Relaxed structures from a DFT study of the fcc Cu(111) / about 10 Å of melt-quenched W5Si3 / fcc Cu(111) junction

They can include metastable forms and reference structures, such as a clean host or a free molecule. Learned potentials proposed many of the starting structures, and made any amorphous part.

The stack (Cu140Si21W35), relaxed in r2SCAN under constraints:
196
Lattice="8.7585 0 0 2.1896 8.8493 0 0 0 43" pbc="T T F"
Cu 2.92 0 6.5
Cu 7.299 0 6.5
Cu 0.73 1.264 6.5
Cu 5.109 1.264 6.5
Cu 2.92 2.528 6.5
Cu 7.299 2.528 6.5
Cu 5.109 3.793 6.5
Cu 9.488 3.793 6.5
Cu 2.92 5.057 6.5
Cu 7.299 5.057 6.5
Cu 5.109 6.321 6.5
Cu 9.488 6.321 6.5
Cu 2.92 7.585 6.5
Cu 7.299 7.585 6.5
Cu 1.46 0 8.564
Cu 5.839 0 8.564
Cu 3.649 1.264 8.564
Cu 8.029 1.264 8.564
Cu 1.46 2.528 8.564
Cu 5.839 2.528 8.564
Cu 3.649 3.793 8.564
Cu 8.029 3.793 8.564
Cu 1.46 5.057 8.564
Cu 5.839 5.057 8.564
Cu 3.649 6.321 8.564
Cu 8.029 6.321 8.564
Cu 5.839 7.585 8.564
Cu 10.218 7.585 8.564
Cu 0.006 0.01 10.643
Cu 4.349 0.008 10.624
Cu 6.558 1.253 10.594
Cu 4.372 2.541 10.617
Cu 8.78 2.526 10.62
Cu 2.213 3.798 10.635
Cu 6.562 3.791 10.586
Cu 4.382 5.093 10.615
Cu 8.771 5.056 10.607
Cu 2.208 6.336 10.628
Cu 6.55 6.329 10.61
Cu 8.753 7.585 10.609
Cu 2.193 1.273 10.68
Cu 4.374 7.613 10.673
Cu 5.074 1.265 12.646
Cu 7.292 2.514 12.6
Cu 5.081 3.836 12.629
Cu 7.29 5.056 12.604
Cu 7.254 7.605 12.639
Cu 7.285 0 12.669
Cu 9.538 3.782 12.665
Cu 2.939 5.065 12.718
Cu 9.518 6.325 12.654
Cu 0.734 1.251 12.766
Cu 2.935 2.512 12.772
Cu 5.098 6.375 12.754
Cu 2.908 7.601 12.772
Cu 5.091 8.839 12.866
Cu 5.789 2.584 14.578
Cu 8.063 3.78 14.578
Cu 8.043 6.398 14.564
Cu 5.786 0.012 14.671
Cu 5.832 5.079 14.682
Cu 7.984 1.336 14.768
Cu 1.492 5.057 14.779
Cu 3.639 6.283 14.84
Cu 10.161 7.7 14.806
Cu 3.666 1.177 14.923
Cu 1.477 2.484 14.866
Cu 3.595 3.772 14.86
Cu 3.624 8.805 15.017
Cu 5.845 7.526 15.273
Si 7.524 5.133 16.346
Si 5.195 3.798 16.641
Si 8.693 2.882 16.707
Si 10.093 6.447 16.733
W 5.961 1.445 16.845
Si 3.186 2.361 16.856
Si 3.732 7.336 17.005
W 7.976 7.59 17.077
W 8.298 0.371 17.201
W 2.999 4.893 17.535
W 3.575 0.001 17.782
W 5.708 5.881 17.829
W 8.723 4.856 18.485
W 1.45 2.376 18.735
Si 7.37 2.651 18.797
Si 3.49 8.811 18.938
W 4.568 3.025 19.123
W 10.23 7.239 19.224
W 6.163 0.526 19.271
Si 7.333 7.053 19.507
W 4.308 6.686 19.953
W 2.309 4.659 20.056
W 6.456 4.65 20.17
W 3.637 0.154 20.413
W 8.747 2.977 20.972
W 8.787 5.628 21.137
W 0.466 0.348 21.229
W 2.73 2.372 21.336
W 5.523 2.26 21.493
W 8.71 8.338 21.664
W 4.364 4.904 21.843
Si 2.308 6.637 21.754
W 6.521 6.767 22.059
Si 7.5 1.589 22.821
Si 4.024 0.635 22.899
W 1.603 4.239 22.879
W 4.278 7.805 23.007
W 7.208 4.105 23.113
Si 3.993 3.144 23.514
Si 8.704 6.21 23.584
W 1.201 1.746 23.699
Si 10.691 8.439 23.79
Si 5.501 5.793 24.142
W 2.92 5.922 24.337
W 8.136 8.702 24.387
W 3.297 0.144 25.323
W 7.625 1.754 25.307
W 9.207 4.46 25.452
W 2.934 3.254 25.688
W 9.7 7.098 25.726
Si 5.107 1.892 25.818
W 6.555 4.13 25.756
Si 7.058 6.885 26.002
Si 1.214 1.503 26.197
Si 3.51 7.588 26.189
Si 4.309 5.257 26.301
Cu 6.151 0.071 27.368
Cu 1.817 5.156 27.684
Cu 3.902 1.423 27.85
Cu 8.311 1.341 27.928
Cu 6.167 2.573 27.928
Cu 8.278 3.874 27.908
Cu 8.372 6.363 27.924
Cu 6.142 7.785 27.959
Cu 1.8 0.146 28.055
Cu 1.74 2.726 28.077
Cu 3.988 3.872 28.114
Cu 6.124 5.245 28.068
Cu 10.549 7.716 28.052
Cu 3.952 6.478 28.247
Cu 7.563 0.138 30.016
Cu 5.403 1.352 29.953
Cu 7.603 2.649 30.03
Cu 1.015 3.94 30.048
Cu 9.813 6.421 30.029
Cu 7.629 7.695 29.971
Cu 3.236 0.115 30.06
Cu 1.003 1.394 30.067
Cu 3.219 2.614 30.083
Cu 5.441 3.887 30.088
Cu 3.21 5.147 30.121
Cu 7.617 5.173 30.06
Cu 5.445 6.456 30.147
Cu 3.203 7.746 30.151
Cu 0.283 0.142 32.148
Cu 4.698 0.12 32.094
Cu 2.487 1.376 32.13
Cu 6.863 1.399 32.098
Cu 4.687 2.637 32.124
Cu 9.061 2.659 32.124
Cu 2.491 3.9 32.139
Cu 6.884 3.922 32.135
Cu 4.693 5.173 32.146
Cu 9.075 5.186 32.127
Cu 2.494 6.443 32.143
Cu 6.901 6.452 32.137
Cu 9.066 7.715 32.096
Cu 4.688 7.715 32.158
Cu 1.769 0.122 34.187
Cu 6.148 0.122 34.187
Cu 3.959 1.386 34.187
Cu 8.338 1.386 34.187
Cu 1.769 2.65 34.187
Cu 6.148 2.65 34.187
Cu 3.959 3.914 34.187
Cu 8.338 3.914 34.187
Cu 1.769 5.179 34.187
Cu 6.148 5.179 34.187
Cu 3.959 6.443 34.187
Cu 8.338 6.443 34.187
Cu 6.148 7.707 34.187
Cu 10.528 7.707 34.187
Cu 3.229 0.122 36.251
Cu 7.608 0.122 36.251
Cu 1.039 1.386 36.251
Cu 5.419 1.386 36.251
Cu 3.229 2.65 36.251
Cu 7.608 2.65 36.251
Cu 1.039 3.914 36.251
Cu 5.419 3.914 36.251
Cu 3.229 5.179 36.251
Cu 7.608 5.179 36.251
Cu 5.419 6.443 36.251
Cu 9.798 6.443 36.251
Cu 3.229 7.707 36.251
Cu 7.608 7.707 36.251

The stack (Cu140Si21W35), relaxed in r2SCAN under constraints:
196
Lattice="8.7585 0 0 2.1896 8.8493 0 0 0 43" pbc="T T F"
Cu 2.92 0 6.5
Cu 7.299 0 6.5
Cu 0.73 1.264 6.5
Cu 5.109 1.264 6.5
Cu 2.92 2.528 6.5
Cu 7.299 2.528 6.5
Cu 5.109 3.793 6.5
Cu 9.488 3.793 6.5
Cu 2.92 5.057 6.5
Cu 7.299 5.057 6.5
Cu 5.109 6.321 6.5
Cu 9.488 6.321 6.5
Cu 2.92 7.585 6.5
Cu 7.299 7.585 6.5
Cu 1.46 0 8.564
Cu 5.839 0 8.564
Cu 3.649 1.264 8.564
Cu 8.029 1.264 8.564
Cu 1.46 2.528 8.564
Cu 5.839 2.528 8.564
Cu 3.649 3.793 8.564
Cu 8.029 3.793 8.564
Cu 1.46 5.057 8.564
Cu 5.839 5.057 8.564
Cu 3.649 6.321 8.564
Cu 8.029 6.321 8.564
Cu 5.839 7.585 8.564
Cu 10.218 7.585 8.564
Cu 4.375 0.034 10.625
Cu 8.745 0.02 10.637
Cu 2.17 1.274 10.648
Cu 4.359 2.511 10.648
Cu 2.17 3.775 10.639
Cu 6.558 3.78 10.615
Cu 4.376 5.048 10.597
Cu 8.781 5.046 10.602
Cu 2.21 6.32 10.589
Cu 6.594 6.335 10.573
Cu 4.381 7.606 10.603
Cu 8.781 7.603 10.602
Cu 6.545 1.283 10.694
Cu 8.732 2.539 10.676
Cu 7.324 5.026 12.582
Cu 5.154 6.308 12.569
Cu 9.536 6.312 12.614
Cu 2.915 7.577 12.647
Cu 7.327 7.645 12.592
Cu 2.913 0.01 12.703
Cu 7.268 0.034 12.738
Cu 0.706 1.28 12.741
Cu 5.085 3.754 12.65
Cu 2.913 5.024 12.655
Cu 2.899 2.507 12.757
Cu 7.255 2.56 12.844
Cu 9.484 3.788 12.793
Cu 5.078 1.283 12.909
Cu 7.988 6.323 14.481
Cu 5.914 4.966 14.574
Cu 3.776 6.277 14.582
Cu 5.935 7.524 14.603
Cu 10.166 7.578 14.711
Cu 3.587 8.775 14.731
Cu 8.036 1.257 14.823
Cu 3.703 3.815 14.755
Cu 1.514 2.559 14.912
Cu 8.071 3.876 14.944
Cu 1.55 5.082 14.869
Cu 3.556 1.185 15.039
Cu 7.987 8.845 14.999
Cu 5.697 2.525 15.421
Si 8.917 6.224 16.498
Si 4.912 7.905 16.554
Si 7.623 2.484 16.787
W 4.886 5.189 16.915
W 2.708 6.827 16.862
W 1.125 1.062 17.098
W 3.422 2.903 17.141
W 9.632 8.801 17.128
W 9.708 3.865 17.271
W 7.144 7.591 17.728
W 5.557 1.833 18.207
W 7.269 4.715 18.174
Si 3.279 0.533 18.357
Si 2.87 4.889 18.564
W 9.687 6.517 18.87
Si 4.903 6.655 19.004
W 8.245 2.092 19.255
W 2.898 8.355 19.259
Si 8.7 8.741 19.513
W 5.018 4.086 19.625
W 2.216 2.365 19.741
Si 9.356 4.347 19.848
W 7.132 6.487 20.225
Si 7.162 4.021 20.89
W 4.945 8.461 20.929
Si 4.296 1.701 20.954
W 2.709 5.458 20.988
Si 0.422 0.801 21.322
W 6.696 1.57 21.46
W 9.59 7.431 21.463
Si 5.125 6.02 21.706
Si 7.255 8.405 21.863
W 9.254 3.296 22.133
Si 3.011 3.328 22.268
W 7.569 5.652 22.921
W 3.167 7.555 23.031
Si 2.259 0.896 23.076
Si 6.541 3.26 23.355
W 1.466 5.517 23.501
W 8.595 1.231 23.742
W 4.574 1.663 23.667
W 4.339 4.896 23.732
W 8.768 8.309 23.816
W 5.879 7.52 23.913
W 2.146 2.942 24.688
W 8.412 3.803 24.989
Si 6.144 4.996 25.433
Si 3.943 6.618 25.484
W 2.37 0.248 25.551
W 6.64 1.895 25.63
W 10.507 7.863 25.61
Si 4.446 3.192 25.703
W 8.159 6.393 25.669
W 7.188 8.787 25.924
Si 1.757 5.224 25.973
Si 9.115 1.61 26.189
Cu 5.732 6.381 27.42
Cu 3.443 2.429 27.676
Cu 1.247 3.692 27.658
Cu 5.654 3.756 27.69
Cu 3.475 5.024 27.711
Cu 7.815 4.989 27.84
Cu 3.509 7.548 27.76
Cu 7.819 0.055 27.905
Cu 7.841 2.539 27.938
Cu 9.997 6.352 27.925
Cu 5.666 1.267 28.045
Cu 5.687 8.816 27.997
Cu 1.37 1.153 28.099
Cu 7.879 7.551 28.054
Cu 2.718 3.761 29.81
Cu 4.923 5.046 29.777
Cu 7.07 3.756 29.933
Cu 9.281 4.996 29.905
Cu 2.743 6.271 29.902
Cu 7.093 6.26 29.941
Cu 4.921 7.527 29.919
Cu 7.136 1.238 30.028
Cu 2.787 1.255 30.022
Cu 4.9 2.545 29.95
Cu 9.314 2.511 29.966
Cu 9.33 7.546 30.026
Cu 2.739 8.77 30
Cu 7.129 8.818 30.046
Cu 4.211 1.248 32.049
Cu 8.595 1.232 32.037
Cu 2.01 2.519 32.019
Cu 6.377 2.502 32.03
Cu 4.177 3.787 31.969
Cu 8.559 3.759 32.009
Cu 1.996 5.018 31.975
Cu 6.358 5.021 31.992
Cu 4.193 6.278 31.98
Cu 8.564 6.274 32.016
Cu 2.024 7.534 32.045
Cu 6.38 7.538 32.022
Cu 4.214 8.814 32.02
Cu 8.589 8.812 32.056
Cu 1.279 1.226 34.075
Cu 5.658 1.226 34.075
Cu 3.468 2.491 34.075
Cu 7.848 2.491 34.075
Cu 1.279 3.755 34.075
Cu 5.658 3.755 34.075
Cu 3.468 5.019 34.075
Cu 7.848 5.019 34.075
Cu 5.658 6.283 34.075
Cu 10.037 6.283 34.075
Cu 3.468 7.547 34.075
Cu 7.848 7.547 34.075
Cu 5.658 8.812 34.075
Cu 10.037 8.812 34.075
Cu 2.739 1.226 36.139
Cu 7.118 1.226 36.139
Cu 4.928 2.491 36.139
Cu 9.307 2.491 36.139
Cu 2.739 3.755 36.139
Cu 7.118 3.755 36.139
Cu 4.928 5.019 36.139
Cu 9.307 5.019 36.139
Cu 2.739 6.283 36.139
Cu 7.118 6.283 36.139
Cu 4.928 7.547 36.139
Cu 9.307 7.547 36.139
Cu 2.739 8.812 36.139
Cu 7.118 8.812 36.139

The stack (Cu140Si21W35), relaxed in r2SCAN under constraints:
196
Lattice="8.7585 0 0 2.1896 8.8493 0 0 0 43" pbc="T T F"
Cu 2.92 0 6.5
Cu 7.299 0 6.5
Cu 0.73 1.264 6.5
Cu 5.109 1.264 6.5
Cu 2.92 2.528 6.5
Cu 7.299 2.528 6.5
Cu 5.109 3.793 6.5
Cu 9.488 3.793 6.5
Cu 2.92 5.057 6.5
Cu 7.299 5.057 6.5
Cu 5.109 6.321 6.5
Cu 9.488 6.321 6.5
Cu 2.92 7.585 6.5
Cu 7.299 7.585 6.5
Cu 1.46 0 8.564
Cu 5.839 0 8.564
Cu 3.649 1.264 8.564
Cu 8.029 1.264 8.564
Cu 1.46 2.528 8.564
Cu 5.839 2.528 8.564
Cu 3.649 3.793 8.564
Cu 8.029 3.793 8.564
Cu 1.46 5.057 8.564
Cu 5.839 5.057 8.564
Cu 3.649 6.321 8.564
Cu 8.029 6.321 8.564
Cu 5.839 7.585 8.564
Cu 10.218 7.585 8.564
Cu 0.004 0 10.622
Cu 4.365 0.003 10.629
Cu 2.22 1.279 10.629
Cu 6.56 1.252 10.593
Cu 4.381 2.547 10.627
Cu 8.768 2.53 10.591
Cu 2.205 3.812 10.636
Cu 6.556 3.807 10.599
Cu 8.751 5.056 10.604
Cu 6.538 6.334 10.615
Cu 8.737 7.568 10.61
Cu 4.36 5.082 10.665
Cu 2.196 6.334 10.662
Cu 4.377 7.603 10.662
Cu 0.788 1.273 12.636
Cu 7.284 2.515 12.583
Cu 9.495 3.794 12.644
Cu 7.259 5.097 12.635
Cu 9.463 8.797 12.621
Cu 5.078 1.263 12.662
Cu 2.936 2.563 12.735
Cu 5.088 3.819 12.703
Cu 9.464 6.297 12.681
Cu 7.244 7.581 12.696
Cu 2.906 0.007 12.785
Cu 2.904 5.076 12.822
Cu 5.067 6.348 12.778
Cu 2.932 7.607 12.77
Cu 8.098 1.209 14.513
Cu 7.984 3.835 14.551
Cu 5.829 2.512 14.67
Cu 10.243 7.514 14.722
Cu 8.023 8.825 14.693
Cu 3.614 1.263 14.833
Cu 1.447 2.577 14.765
Cu 5.847 5.047 14.773
Cu 1.384 5.081 14.842
Cu 8.032 6.393 14.781
Cu 5.789 7.587 14.935
Cu 1.43 0.015 15.033
Cu 3.671 3.773 14.966
Cu 3.617 6.293 15.011
Si 7.631 2.461 16.393
Si 5.325 1.212 16.64
W 7.607 0.02 16.791
Si 1.971 3.945 16.768
Si 5.301 6.116 16.825
W 7.896 4.962 16.95
Si 3.035 0.057 17.114
W 5.609 3.693 17.198
W 1.051 1.554 17.292
W 7.345 7.542 17.305
W 10.018 6.326 17.419
W 3.584 2.431 18.126
Si 2.973 8.051 18.219
W 3.556 5.214 18.547
Si 7.527 3.481 18.907
Si 8.946 8.325 19.076
W 1.128 3.899 19.23
W 5.098 7.179 19.29
Si 5.781 1.983 19.354
W 7.854 6.07 19.523
Si 2.113 1.147 19.607
W 8.337 1.25 19.773
W 5.582 4.53 20.09
W 1.926 6.833 20.193
W 4.522 0.075 20.329
W 3.539 2.975 20.7
W 7.897 3.954 21.437
W 3.833 8.36 21.449
Si 8.637 7.395 21.52
Si 1.549 4.756 21.607
W 3.829 5.635 21.726
W 1.216 2.215 21.8
W 6.036 1.999 21.909
W 6.328 6.636 21.937
Si 8.049 0.412 22.168
W 3.592 0.779 22.784
Si 5.706 4.328 23.043
Si 3.277 3.258 23.126
W 1.911 7.064 23.282
Si 7.943 5.559 23.513
Si 7.931 2.374 23.652
Si 4.555 7.367 23.66
W 7.851 8.154 23.836
W 1.019 4.034 24.044
W 1.175 0.747 24.121
W 5.633 1.884 24.563
W 3.489 5.215 24.669
W 6.111 6.057 25.204
W 9.276 6.537 25.436
W 7.668 0.363 25.484
W 3.129 2.406 25.5
W 5.832 8.696 25.505
W 7.549 3.937 25.659
Si 3.088 7.539 25.7
Si 0.653 2.286 26.048
Si 5.075 3.884 26.069
Cu 1.675 4.532 26.761
Cu 6.186 2.156 27.44
Cu 3.999 6.011 27.383
Cu 8.332 8.472 27.572
Cu 8.371 5.881 27.743
Cu 6.211 7.244 27.698
Cu 10.515 7.27 27.665
Cu 4.021 8.534 27.699
Cu 4.016 0.986 27.78
Cu 8.363 0.959 27.885
Cu 3.834 3.565 27.937
Cu 6.194 4.743 27.895
Cu 1.868 2.178 27.971
Cu 8.421 3.413 27.977
Cu 2.537 5.934 29.641
Cu 4.714 7.201 29.74
Cu 6.849 0.923 29.787
Cu 4.707 2.205 29.839
Cu 9.108 7.241 29.767
Cu 2.547 8.474 29.821
Cu 6.912 8.495 29.789
Cu 2.545 0.873 29.894
Cu 6.886 3.423 29.872
Cu 2.488 3.459 29.947
Cu 4.708 4.748 29.874
Cu 9.108 4.719 29.88
Cu 6.93 5.996 29.87
Cu 9.102 2.143 29.966
Cu 1.07 0.879 31.947
Cu 5.433 0.903 31.891
Cu 3.249 2.161 31.931
Cu 7.609 2.158 31.927
Cu 5.433 3.443 31.918
Cu 3.248 4.719 31.913
Cu 7.63 4.703 31.919
Cu 5.453 5.974 31.913
Cu 9.844 5.98 31.873
Cu 3.264 7.211 31.861
Cu 7.657 7.241 31.899
Cu 5.451 8.461 31.894
Cu 9.823 8.498 31.871
Cu 1.049 3.444 31.958
Cu 3.981 0.91 33.968
Cu 8.36 0.91 33.968
Cu 1.792 2.175 33.968
Cu 6.171 2.175 33.968
Cu 3.981 3.439 33.968
Cu 8.36 3.439 33.968
Cu 1.792 4.703 33.968
Cu 6.171 4.703 33.968
Cu 3.981 5.967 33.968
Cu 8.36 5.967 33.968
Cu 1.792 7.231 33.968
Cu 6.171 7.231 33.968
Cu 3.981 8.496 33.968
Cu 8.36 8.496 33.968
Cu 2.521 0.91 36.032
Cu 6.901 0.91 36.032
Cu 4.711 2.175 36.032
Cu 9.09 2.175 36.032
Cu 2.521 3.439 36.032
Cu 6.901 3.439 36.032
Cu 4.711 4.703 36.032
Cu 9.09 4.703 36.032
Cu 2.521 5.967 36.032
Cu 6.901 5.967 36.032
Cu 4.711 7.231 36.032
Cu 9.09 7.231 36.032
Cu 2.521 8.496 36.032
Cu 6.901 8.496 36.032

One of the parted halves (Cu70Si21W35), relaxed in r2SCAN with the first 28 atoms held:
126
Lattice="8.7585 0 0 2.1896 8.8493 0 0 0 43" pbc="T T F"
Cu 1.769 0.122 34.187
Cu 6.148 0.122 34.187
Cu 3.959 1.386 34.187
Cu 8.338 1.386 34.187
Cu 1.769 2.65 34.187
Cu 6.148 2.65 34.187
Cu 3.959 3.914 34.187
Cu 8.338 3.914 34.187
Cu 1.769 5.179 34.187
Cu 6.148 5.179 34.187
Cu 3.959 6.443 34.187
Cu 8.338 6.443 34.187
Cu 6.148 7.707 34.187
Cu 10.528 7.707 34.187
Cu 3.229 0.122 36.251
Cu 7.608 0.122 36.251
Cu 1.039 1.386 36.251
Cu 5.419 1.386 36.251
Cu 3.229 2.65 36.251
Cu 7.608 2.65 36.251
Cu 1.039 3.914 36.251
Cu 5.419 3.914 36.251
Cu 3.229 5.179 36.251
Cu 7.608 5.179 36.251
Cu 5.419 6.443 36.251
Cu 9.798 6.443 36.251
Cu 3.229 7.707 36.251
Cu 7.608 7.707 36.251
Si 7.46 5.516 16.15
Si 8.135 3.136 16.48
Si 5.188 4.125 16.705
Si 10.202 6.87 16.693
Si 3.419 2.603 16.835
W 5.885 1.772 16.887
W 8.011 7.837 17.196
W 8.302 0.656 17.457
Si 3.594 7.644 17.485
W 2.982 5.171 17.597
W 5.715 6.238 17.831
W 3.579 0.268 17.945
W 1.345 2.813 18.223
W 8.733 5.128 18.353
Si 7.239 2.956 18.683
W 4.542 3.203 19.202
Si 1.356 0.593 19.318
W 6.186 0.729 19.289
W 10.306 7.478 19.301
Si 7.444 7.205 19.549
W 2.288 4.752 20.015
W 4.293 6.891 20.009
W 6.442 4.803 20.167
W 3.726 0.196 20.534
W 8.728 2.925 20.774
W 8.777 5.687 21.077
W 2.615 2.405 21.225
W 0.465 0.271 21.539
W 5.469 2.327 21.567
W 8.77 8.39 21.67
W 4.324 4.934 21.841
Si 2.297 6.619 21.815
W 6.515 6.826 22.119
Si 7.477 1.643 22.84
W 1.523 4.235 22.794
Si 3.872 0.758 22.984
W 7.226 4.149 23.043
W 4.287 7.754 23.214
Si 3.843 3.173 23.479
Si 8.687 6.258 23.561
W 1.216 1.783 23.726
Si 10.624 8.489 23.894
Si 5.465 5.662 24.106
W 2.864 5.821 24.375
W 8.05 8.729 24.38
W 7.586 1.774 25.333
W 3.278 0.18 25.402
W 9.158 4.476 25.426
W 2.892 3.268 25.697
W 9.667 7.107 25.722
Si 5.086 1.951 25.819
W 6.572 4.159 25.784
Si 7.038 6.891 25.991
Si 3.489 7.577 26.115
Si 1.159 1.541 26.223
Si 4.326 5.248 26.313
Cu 6.128 0.086 27.339
Cu 1.814 5.161 27.64
Cu 8.289 1.339 27.949
Cu 3.901 1.431 27.871
Cu 6.166 2.586 27.939
Cu 8.292 3.876 27.915
Cu 8.356 6.364 27.922
Cu 1.789 0.141 28.02
Cu 10.529 7.721 28.045
Cu 6.141 7.789 27.966
Cu 1.745 2.728 28.101
Cu 3.983 3.877 28.12
Cu 6.116 5.245 28.092
Cu 3.942 6.497 28.222
Cu 7.558 0.137 30.023
Cu 5.401 1.353 29.959
Cu 7.603 2.653 30.039
Cu 9.807 6.423 30.022
Cu 7.622 7.696 29.974
Cu 3.225 0.119 30.053
Cu 1.001 1.39 30.066
Cu 3.221 2.62 30.097
Cu 1.015 3.943 30.059
Cu 5.437 3.886 30.098
Cu 3.206 5.159 30.108
Cu 7.614 5.176 30.065
Cu 5.432 6.462 30.145
Cu 3.196 7.75 30.139
Cu 0.281 0.141 32.148
Cu 4.692 0.119 32.092
Cu 2.484 1.377 32.131
Cu 6.861 1.399 32.102
Cu 4.687 2.636 32.131
Cu 9.061 2.659 32.128
Cu 2.491 3.906 32.139
Cu 6.882 3.923 32.138
Cu 4.687 5.174 32.145
Cu 9.072 5.189 32.129
Cu 2.49 6.446 32.138
Cu 6.893 6.452 32.136
Cu 9.062 7.714 32.097
Cu 4.682 7.718 32.156

One of the parted halves (Cu42), relaxed in r2SCAN with the first 28 atoms held:
42
Lattice="8.7585 0 0 2.1896 8.8493 0 0 0 43" pbc="T T F"
Cu 2.92 0 6.5
Cu 7.299 0 6.5
Cu 0.73 1.264 6.5
Cu 5.109 1.264 6.5
Cu 2.92 2.528 6.5
Cu 7.299 2.528 6.5
Cu 5.109 3.793 6.5
Cu 9.488 3.793 6.5
Cu 2.92 5.057 6.5
Cu 7.299 5.057 6.5
Cu 5.109 6.321 6.5
Cu 9.488 6.321 6.5
Cu 2.92 7.585 6.5
Cu 7.299 7.585 6.5
Cu 1.46 0 8.564
Cu 5.839 0 8.564
Cu 3.649 1.264 8.564
Cu 8.029 1.264 8.564
Cu 1.46 2.528 8.564
Cu 5.839 2.528 8.564
Cu 3.649 3.793 8.564
Cu 8.029 3.793 8.564
Cu 1.46 5.057 8.564
Cu 5.839 5.057 8.564
Cu 3.649 6.321 8.564
Cu 8.029 6.321 8.564
Cu 5.839 7.585 8.564
Cu 10.218 7.585 8.564
Cu 4.375 0.012 10.598
Cu 8.754 0.012 10.598
Cu 2.185 1.276 10.598
Cu 6.565 1.276 10.6
Cu 4.374 2.54 10.598
Cu 8.754 2.54 10.599
Cu 2.185 3.804 10.598
Cu 6.564 3.804 10.599
Cu 4.374 5.068 10.598
Cu 8.753 5.068 10.599
Cu 2.185 6.332 10.598
Cu 6.564 6.333 10.599
Cu 4.374 7.597 10.598
Cu 8.753 7.597 10.598

One of the parted halves (Cu98Si21W35), relaxed in r2SCAN with the first 28 atoms held:
154
Lattice="8.7585 0 0 2.1896 8.8493 0 0 0 43" pbc="T T F"
Cu 1.279 1.226 34.075
Cu 5.658 1.226 34.075
Cu 3.468 2.491 34.075
Cu 7.848 2.491 34.075
Cu 1.279 3.755 34.075
Cu 5.658 3.755 34.075
Cu 3.468 5.019 34.075
Cu 7.848 5.019 34.075
Cu 5.658 6.283 34.075
Cu 10.037 6.283 34.075
Cu 3.468 7.547 34.075
Cu 7.848 7.547 34.075
Cu 5.658 8.812 34.075
Cu 10.037 8.812 34.075
Cu 2.739 1.226 36.139
Cu 7.118 1.226 36.139
Cu 4.928 2.491 36.139
Cu 9.307 2.491 36.139
Cu 2.739 3.755 36.139
Cu 7.118 3.755 36.139
Cu 4.928 5.019 36.139
Cu 9.307 5.019 36.139
Cu 2.739 6.283 36.139
Cu 7.118 6.283 36.139
Cu 4.928 7.547 36.139
Cu 9.307 7.547 36.139
Cu 2.739 8.812 36.139
Cu 7.118 8.812 36.139
Cu 7.119 5.193 12.266
Cu 4.994 6.459 12.439
Cu 9.395 6.536 12.365
Cu 4.867 3.894 12.461
Cu 2.777 7.739 12.633
Cu 7.193 7.831 12.551
Cu 2.699 5.155 12.659
Cu 2.695 2.645 12.846
Cu 2.785 0.166 12.85
Cu 7.091 0.241 12.855
Cu 0.531 1.457 12.891
Cu 9.226 4.02 13.031
Cu 4.913 1.486 13.241
Cu 7.014 2.849 13.205
Cu 7.985 6.247 14.221
Cu 5.861 4.951 14.371
Cu 3.726 6.325 14.485
Cu 5.902 7.49 14.578
Cu 10.056 7.584 14.643
Cu 3.695 3.817 14.725
Cu 3.441 8.812 14.776
Cu 7.905 1.324 14.908
Cu 1.4 2.624 14.98
Cu 1.559 5.104 14.971
Cu 7.89 8.815 15.113
Cu 3.429 1.18 15.217
Cu 7.937 4.084 15.31
Cu 5.631 2.553 15.576
Si 8.734 6.271 16.384
Si 4.884 7.942 16.538
W 4.897 5.292 16.808
W 2.654 6.87 16.77
Si 7.573 2.473 16.902
W 1.089 1.091 17.131
W 3.418 2.992 17.172
W 9.604 8.801 17.153
W 9.682 3.883 17.354
W 7.09 7.654 17.8
W 7.22 4.701 18.199
Si 3.234 0.597 18.332
W 5.497 1.85 18.305
Si 2.884 5.002 18.506
W 9.624 6.51 18.775
Si 4.88 6.664 18.99
W 8.252 2.095 19.319
W 2.826 8.305 19.302
Si 8.715 8.749 19.549
W 4.961 4.148 19.643
W 2.195 2.372 19.788
Si 9.344 4.391 19.887
W 7.121 6.487 20.22
Si 7.134 4.015 20.888
W 2.733 5.485 20.949
W 4.952 8.486 20.906
Si 4.299 1.711 20.968
Si 0.432 0.824 21.346
W 9.536 7.327 21.441
W 6.702 1.569 21.495
Si 5.137 6.062 21.719
Si 7.254 8.411 21.864
W 9.249 3.326 22.155
Si 3.008 3.356 22.261
W 7.569 5.663 22.92
W 3.15 7.581 22.98
Si 2.287 0.905 23.069
Si 6.547 3.281 23.368
W 1.493 5.553 23.548
W 4.589 1.684 23.684
W 4.357 4.902 23.717
W 8.632 1.266 23.767
W 8.801 8.319 23.79
W 5.89 7.539 23.913
W 2.158 2.956 24.688
W 8.422 3.82 24.997
Si 6.148 5.01 25.434
Si 3.924 6.626 25.44
W 2.361 0.257 25.542
W 6.646 1.911 25.636
W 10.499 7.884 25.607
Si 4.452 3.222 25.707
W 8.156 6.413 25.653
W 7.192 8.803 25.913
Si 1.746 5.232 26.002
Si 9.124 1.631 26.209
Cu 5.735 6.381 27.423
Cu 3.445 2.422 27.668
Cu 1.251 3.682 27.673
Cu 5.657 3.762 27.695
Cu 3.473 5.015 27.716
Cu 3.511 7.538 27.74
Cu 7.824 4.996 27.827
Cu 7.821 0.063 27.911
Cu 7.838 2.545 27.948
Cu 9.997 6.366 27.933
Cu 5.666 1.27 28.046
Cu 7.88 7.561 28.047
Cu 5.69 8.814 27.988
Cu 1.374 1.14 28.107
Cu 2.72 3.758 29.816
Cu 4.923 5.048 29.78
Cu 7.072 3.761 29.934
Cu 9.282 4.995 29.904
Cu 2.744 6.271 29.903
Cu 7.095 6.262 29.933
Cu 4.92 7.527 29.911
Cu 7.135 1.24 30.032
Cu 2.79 1.254 30.023
Cu 4.902 2.547 29.951
Cu 9.316 2.508 29.971
Cu 9.326 7.547 30.028
Cu 2.738 8.765 30.003
Cu 7.128 8.819 30.044
Cu 4.212 1.249 32.049
Cu 8.596 1.23 32.038
Cu 2.012 2.519 32.021
Cu 6.377 2.504 32.031
Cu 4.179 3.787 31.971
Cu 8.559 3.759 32.009
Cu 1.997 5.018 31.975
Cu 6.359 5.023 31.991
Cu 4.193 6.279 31.979
Cu 8.563 6.273 32.015
Cu 2.023 7.533 32.046
Cu 6.38 7.538 32.02
Cu 4.215 8.813 32.019
Cu 8.588 8.812 32.057
